Relaxed surfaces of NbN (P-62m)

Miller indices refer to the conventional cell with roughly a = 5.2 Å, c = 2.9 Å. A slab's termination, or an adsorbate's site, needn't be the most stable one. Unless it was free, the lattice is the bulk crystal's, which may come from another functional.

A (10-11) slab (9 N and 9 Nb atoms), relaxed in r2SCAN:
18
Lattice="5.2247 0 0 2.6123 5.379 0 0 0 21.5853" pbc="T T F"
N 4.275 3.171 7.514
Nb 5.172 4.837 8.044
N 1.993 1.558 8.347
Nb 5.223 1.638 8.351
Nb 2.609 3.558 8.732
N 4.215 0.121 9.296
N 4.214 4.627 9.854
Nb 2.606 1.095 10.399
N 2.057 3.146 10.793
Nb 5.25 3.146 10.793
Nb 2.606 5.197 11.187
N 4.214 1.665 11.731
N 1.603 0.792 12.29
Nb 2.609 2.734 12.853
Nb 5.223 4.654 13.234
N 7.217 4.734 13.239
Nb 5.172 1.454 13.541
N 4.275 3.121 14.071

A (10-11) slab with H added as an adsorbate (1 H, 9 N and 9 Nb atoms), relaxed in r2SCAN with the first 10 atoms held:
19
Lattice="5.2247 0 0 2.6123 5.379 0 0 0 21.5853" pbc="T T F"
N 4.275 3.171 6.264
Nb 5.172 4.837 6.794
N 1.993 1.558 7.097
Nb 5.223 1.638 7.101
Nb 2.609 3.558 7.482
N 4.215 0.121 8.046
N 4.214 4.627 8.604
Nb 2.606 1.095 9.149
N 2.057 3.146 9.543
Nb 5.25 3.146 9.543
Nb 2.605 5.186 9.946
N 4.211 1.666 10.484
N 1.605 0.777 11.051
Nb 2.63 2.698 11.601
Nb 5.231 4.646 11.974
N 7.225 4.744 11.98
Nb 5.182 1.43 12.298
N 4.267 3.131 12.806
H 1.491 2.259 13.131

A (10-11) slab with H added as an adsorbate (1 H, 9 N and 9 Nb atoms), relaxed in r2SCAN with the first 10 atoms held:
19
Lattice="5.2247 0 0 2.6123 5.379 0 0 0 21.5853" pbc="T T F"
N 4.275 3.171 6.264
Nb 5.172 4.837 6.794
N 1.993 1.558 7.097
Nb 5.223 1.638 7.101
Nb 2.609 3.558 7.482
N 4.215 0.121 8.046
N 4.214 4.627 8.604
Nb 2.606 1.095 9.149
N 2.057 3.146 9.543
Nb 5.25 3.146 9.543
Nb 2.608 5.191 9.932
N 4.207 1.673 10.472
N 1.576 0.811 11.03
Nb 2.606 2.716 11.614
Nb 5.245 4.699 12.01
N 7.252 4.72 11.968
Nb 5.136 1.45 12.283
N 4.289 3.189 12.795
H 3.128 1.079 12.889

A (10-11) slab (9 N and 9 Nb atoms), relaxed in HSE06+D4 with the first 10 atoms held:
18
Lattice="5.2247 0 0 2.6123 5.379 0 0 0 21.5853" pbc="T T F"
N 4.275 3.171 6.264
Nb 5.172 4.837 6.794
N 1.993 1.558 7.097
Nb 5.223 1.638 7.101
Nb 2.609 3.558 7.482
N 4.215 0.121 8.046
N 4.214 4.627 8.604
Nb 2.606 1.095 9.149
N 2.057 3.146 9.543
Nb 5.25 3.146 9.543
Nb 2.606 5.197 9.911
N 4.213 1.663 10.447
N 1.603 0.791 11.01
Nb 2.611 2.742 11.559
Nb 5.232 4.652 11.933
N 7.216 4.744 11.932
Nb 5.176 1.47 12.232
N 4.281 3.129 12.747

A (10-11) slab with H added as an adsorbate (1 H, 9 N and 9 Nb atoms), relaxed in HSE06+D4 with the first 10 atoms held:
19
Lattice="5.2247 0 0 2.6123 5.379 0 0 0 21.5853" pbc="T T F"
N 4.275 3.171 6.264
Nb 5.172 4.837 6.794
N 1.993 1.558 7.097
Nb 5.223 1.638 7.101
Nb 2.609 3.558 7.482
N 4.215 0.121 8.046
N 4.214 4.627 8.604
Nb 2.606 1.095 9.149
N 2.057 3.146 9.543
Nb 5.25 3.146 9.543
Nb 2.604 5.182 9.92
N 4.211 1.665 10.457
N 1.603 0.77 11.021
Nb 2.629 2.698 11.556
Nb 5.236 4.654 11.929
N 7.218 4.747 11.924
Nb 5.17 1.445 12.245
N 4.269 3.138 12.736
H 1.479 2.27 13.07
